Relaxed structures: Pmn21 TaIrTe4(001) on I4/mcm CuAl2(101)

2 cells of TaIrTe4(001) on 4 of CuAl2(101), with [100] along [10-1]; the film is strained by +0.5% and −4.5% in the plane and +2.2% along its normal. The learned potential PET-MAD placed the film on the substrate, for up to three pairs of terminations. DFT then relaxed up to 6 Å on each side of the interface, with the rest of the substrate held and the rest of the film rigid, and the same atoms of each slab alone.

The interface (56 Al, 28 Cu, 8 Ir, 8 Ta and 32 Te atoms), relaxed in r2SCAN+rVV10:
132
Lattice="6.0455 4.721 0 -7.3734 9.442 0 0 0 38.4" pbc="T T F"
Al -2.728 3.752 6.947
Al 2.138 3.752 6.947
Al -6.415 8.473 6.947
Al -1.549 8.473 6.947
Cu -1.914 6.087 7.142
Cu 2.953 6.087 7.142
Cu -5.6 10.808 7.142
Cu -0.734 10.808 7.142
Al -0.638 1.976 7.519
Al -4.325 6.697 7.519
Al 0.542 6.697 7.519
Al -3.145 11.418 7.519
Al -0.714 4.458 8.707
Al 4.152 4.459 8.707
Al -4.4 9.18 8.707
Al 0.466 9.18 8.707
Cu -3.172 5.085 9.063
Cu 1.694 5.085 9.063
Cu -6.858 9.806 9.063
Cu -1.992 9.806 9.063
Al 1.701 2.562 9.422
Al -1.986 7.283 9.422
Al 2.88 7.283 9.422
Al -0.806 12.004 9.422
Al -0.789 1.953 10.574
Al -4.475 6.674 10.574
Al 0.391 6.674 10.574
Al -3.296 11.395 10.574
Cu 0.468 4.157 10.937
Cu -3.219 8.878 10.937
Cu 1.647 8.878 10.937
Cu -2.039 13.599 10.937
Al -1.961 4.833 11.261
Al 2.905 4.833 11.261
Al -5.648 9.554 11.261
Al -0.782 9.554 11.261
Al 1.695 2.533 12.447
Al -1.992 7.254 12.447
Al 2.874 7.254 12.447
Al -0.813 11.975 12.447
Cu -0.738 3.224 12.787
Cu 4.128 3.224 12.787
Cu -4.425 7.944 12.787
Cu 0.441 7.945 12.787
Al 0.521 5.417 13.127
Al 5.388 5.417 13.127
Al -3.165 10.138 13.127
Al 1.701 10.138 13.127
Al -2.004 4.819 14.322
Al 2.866 4.823 14.303
Al -0.812 9.542 14.302
Al -5.698 9.55 14.324
Cu -0.743 7.004 14.635
Cu 0.419 11.746 14.641
Cu 4.117 7.021 14.653
Cu -4.428 11.739 14.652
Al 0.515 2.953 14.991
Al -3.162 7.694 14.964
Al 1.68 7.702 15.016
Al -2.004 12.433 15.043
Al 0.528 5.386 16.142
Al 1.721 10.166 16.103
Al 5.386 5.438 16.179
Al -3.168 10.107 16.158
Cu -1.896 6.043 16.535
Cu 2.903 6.082 16.526
Cu -0.766 10.775 16.54
Cu -5.6 10.778 16.563
Al 2.998 3.527 16.822
Al -0.644 8.179 16.824
Al -1.956 3.523 16.893
Al -5.634 8.257 16.866
Al -3.213 7.683 17.779
Al 0.463 2.932 17.881
Al -2.027 12.331 18.076
Al 1.719 7.532 18.27
Cu 1.676 5.021 18.408
Cu -3.183 5.122 18.392
Cu -2.011 9.79 18.442
Al 0.456 9.924 18.447
Cu 0.492 0.387 18.477
Al -0.714 5.301 18.639
Al 4.095 5.368 18.553
Al -4.41 10.006 18.668
Te -4.194 6.56 20.407
Te -0.441 1.663 20.75
Te 2.568 4.044 20.792
Te -1.247 8.954 20.778
Te 2.137 7.742 21.282
Te -0.908 5.389 21.368
Te -1.453 12.414 21.529
Te -4.58 10.03 21.595
Ta -2.632 7.343 22.608
Ta 0.664 9.894 22.595
Ir 4.426 4.84 22.744
Ir 1.359 2.492 22.814
Ta -1.506 3.026 22.835
Ta 1.52 5.438 22.841
Ir -2.283 10.292 22.894
Ir -5.343 7.957 23.079
Te -0.105 7.497 24.057
Te -3.726 12.163 24.146
Te -3.062 5.043 24.173
Te -6.824 9.846 24.251
Te 0.288 3.901 24.782
Te 3.305 6.209 24.775
Te -3.44 8.704 24.791
Te -0.46 11.01 24.773
Te -1.376 5.991 27.613
Te 1.647 8.352 27.613
Te -5.186 10.866 27.658
Te -2.163 13.227 27.658
Te -4.762 7.213 28.091
Te -1.739 9.573 28.091
Te -1.098 2.52 28.277
Te 1.925 4.881 28.277
Ir 0.342 0.674 29.516
Ir 3.365 3.035 29.516
Ta -3.23 5.246 29.515
Ta -0.207 7.606 29.515
Ir -0.313 4.63 29.691
Ir 2.709 6.991 29.691
Ta -4.116 9.496 29.665
Ta -1.093 11.856 29.665
Te 1.131 2.778 30.958
Te 4.153 5.139 30.958
Te -2.582 7.527 31.102
Te 0.441 9.887 31.102
Te -2.176 3.895 31.541
Te 0.846 6.256 31.541
Te -5.961 8.744 31.571
Te -2.939 11.105 31.571

The slab of I4/mcm CuAl2(101) alone (56 Al and 28 Cu atoms), relaxed in r2SCAN+rVV10:
84
Lattice="6.0455 4.721 0 -7.3734 9.442 0 0 0 25.6" pbc="T T F"
Al -2.728 3.752 6.958
Al 2.138 3.752 6.958
Al -6.415 8.473 6.958
Al -1.549 8.473 6.958
Cu -1.914 6.087 7.153
Cu 2.953 6.087 7.153
Cu -5.6 10.808 7.153
Cu -0.734 10.808 7.153
Al -0.638 1.976 7.53
Al -4.325 6.697 7.53
Al 0.542 6.697 7.53
Al -3.145 11.418 7.53
Al -0.714 4.458 8.719
Al 4.152 4.459 8.719
Al -4.4 9.18 8.719
Al 0.466 9.18 8.719
Cu -3.172 5.085 9.075
Cu 1.694 5.085 9.075
Cu -6.858 9.806 9.075
Cu -1.992 9.806 9.075
Al 1.701 2.562 9.433
Al -1.986 7.283 9.433
Al 2.88 7.283 9.433
Al -0.806 12.004 9.433
Al -0.789 1.953 10.585
Al -4.475 6.674 10.585
Al 0.391 6.674 10.585
Al -3.296 11.395 10.585
Cu 0.468 4.157 10.948
Cu -3.219 8.878 10.948
Cu 1.647 8.878 10.948
Cu -2.039 13.599 10.948
Al -1.961 4.833 11.273
Al 2.905 4.833 11.273
Al -5.648 9.554 11.273
Al -0.782 9.554 11.273
Al 1.695 2.533 12.458
Al -1.992 7.254 12.458
Al 2.874 7.254 12.458
Al -0.813 11.975 12.458
Cu -0.738 3.224 12.798
Cu 4.128 3.224 12.798
Cu -4.425 7.944 12.798
Cu 0.441 7.945 12.798
Al 0.521 5.417 13.138
Al 5.388 5.417 13.138
Al -3.165 10.138 13.138
Al 1.701 10.138 13.138
Al -1.991 4.83 14.325
Al 2.875 4.83 14.325
Al -5.678 9.55 14.325
Al -0.812 9.55 14.325
Cu -0.727 7.028 14.653
Cu 4.139 7.028 14.653
Cu -4.414 11.749 14.653
Cu 0.452 11.749 14.653
Al 0.522 2.98 15.025
Al -3.165 7.701 15.025
Al 1.701 7.701 15.025
Al -1.985 12.422 15.025
Al 0.532 5.428 16.195
Al 5.398 5.428 16.195
Al -3.155 10.149 16.195
Al 1.711 10.149 16.195
Cu -1.909 6.079 16.51
Cu 2.957 6.079 16.51
Cu -5.596 10.8 16.511
Cu -0.73 10.8 16.51
Al -1.864 3.548 16.881
Al 3.002 3.548 16.881
Al -5.551 8.269 16.881
Al -0.685 8.269 16.881
Al 0.517 2.902 18.037
Al -3.169 7.623 18.037
Al 1.697 7.623 18.037
Al -1.99 12.344 18.037
Cu -3.165 5.116 18.417
Cu 1.701 5.116 18.417
Cu -6.852 9.837 18.417
Cu -1.986 9.837 18.417
Al -0.715 5.366 18.685
Al 4.151 5.365 18.685
Al -4.402 10.086 18.685
Al 0.464 10.087 18.685

The strained slab of Pmn21 TaIrTe4(001) alone (8 Ir, 8 Ta and 32 Te atoms), relaxed in r2SCAN+rVV10:
48
Lattice="6.0455 4.721 0 -7.3734 9.442 0 0 0 24" pbc="T T F"
Te -4.321 6.632 6.588
Te -1.299 8.992 6.588
Te -0.522 1.764 6.728
Te 2.501 4.125 6.728
Te -0.913 5.383 7.129
Te 2.11 7.744 7.129
Te -4.599 10.099 7.251
Te -1.576 12.46 7.251
Ta -2.459 7.361 8.511
Ta 0.564 9.722 8.511
Ir 1.346 2.487 8.559
Ir 4.369 4.847 8.559
Ir -5.377 7.979 8.649
Ir -2.354 10.34 8.649
Ta -1.579 3.119 8.735
Ta 1.443 5.48 8.735
Te -6.806 9.81 9.95
Te -3.783 12.171 9.95
Te -3.124 5.097 10.091
Te -0.102 7.458 10.091
Te -3.528 8.728 10.504
Te -0.505 11.089 10.504
Te 0.295 3.834 10.639
Te 3.318 6.195 10.639
Te -1.368 5.964 13.401
Te 1.654 8.325 13.401
Te -5.178 10.839 13.447
Te -2.155 13.2 13.447
Te -4.754 7.186 13.88
Te -1.732 9.547 13.88
Te -1.09 2.493 14.066
Te 1.933 4.854 14.066
Ir 0.35 0.648 15.305
Ir 3.373 3.008 15.305
Ta -3.222 5.219 15.303
Ta -0.199 7.58 15.303
Ir -0.306 4.604 15.48
Ir 2.717 6.964 15.48
Ta -4.108 9.469 15.454
Ta -1.085 11.83 15.454
Te 1.139 2.751 16.747
Te 4.161 5.112 16.747
Te -2.574 7.5 16.891
Te 0.449 9.86 16.891
Te -2.168 3.869 17.33
Te 0.854 6.229 17.33
Te -5.953 8.717 17.36
Te -2.931 11.078 17.36
